Relaxed crystal structures

SiHBr3 (Pnma), relaxed in r2SCAN+D4:
{"group": "Pnma", "cell": {"a": 8.571, "b": 10.248, "c": 6.707}, "sites": [["Si", "4c", 0.0471, 0.25, 0.0935], ["H", "4c", 0.3797, 0.25, 0.4522], ["Br", "4c", 0.1801, 0.25, 0.8131], ["Br", "8d", 0.1041, 0.0741, 0.267]]}

Si2H6S (P42nm), relaxed in r2SCAN+D4:
{"group": "P4_2nm", "cell": {"a": 6.144, "c": 7.378}, "sites": [["S", "2a", 0, 0, 0], ["Si", "4c", 0.1825, 0.1825, 0.1975], ["H", "4c", 0.3289, 0.3289, 0.096], ["H", "8d", 0.307, 0.0288, 0.3116]]}

Si2H6Se (P42nm), relaxed in r2SCAN+D4:
{"group": "P4_2nm", "cell": {"a": 6.237, "c": 7.598}, "sites": [["Se", "2a", 0, 0, 0], ["Si", "4c", 0.1867, 0.1867, 0.21], ["H", "4c", 0.3324, 0.3324, 0.1139], ["H", "8d", 0.3068, 0.0321, 0.3199]]}

Si2H6S (I41md), relaxed in r2SCAN+D4:
{"group": "I4_1md", "cell": {"a": 9.007, "c": 12.795}, "sites": [["S", "4a", 0, 0, 0], ["Si", "8b", 0, 0.1845, 0.1067], ["H", "8b", 0, 0.3164, 0.0382], ["H", "16c", 0.1349, 0.1781, 0.1727]]}

Si2H6IBr (P21), relaxed in r2SCAN+D4:
{"group": "P2_1", "cell": {"a": 4.445, "b": 8.157, "c": 10.512, "beta": 103.03}, "sites": [["Br", "2a", 0.3482, 0.232, 0.179], ["Si", "2a", 0.0783, 0.4227, 0.0469], ["H", "2a", 0.8468, 0.3336, 0.9486], ["H", "2a", 0.3001, 0.5123, 0.9874], ["H", "2a", 0.932, 0.5307, 0.128], ["I", "2a", 0.6418, 0.7749, 0.3049], ["Si", "2a", 0.956, 0.5793, 0.4598], ["H", "2a", 0.1916, 0.6768, 0.5497], ["H", "2a", 0.7382, 0.4985, 0.5268], ["H", "2a", 0.0946, 0.4629, 0.3819]]}

SiH3I (P21/c), relaxed in r2SCAN+D4:
{"group": "P2_1/c", "cell": {"a": 4.541, "b": 8.342, "c": 10.638, "beta": 102.8}, "sites": [["I", "4e", 0.364, 0.23, 0.4419], ["Si", "4e", 0.0618, 0.4271, 0.2937], ["H", "4e", 0.8372, 0.334, 0.2005], ["H", "4e", 0.2759, 0.5126, 0.2315], ["H", "4e", 0.9179, 0.5353, 0.3721]]}
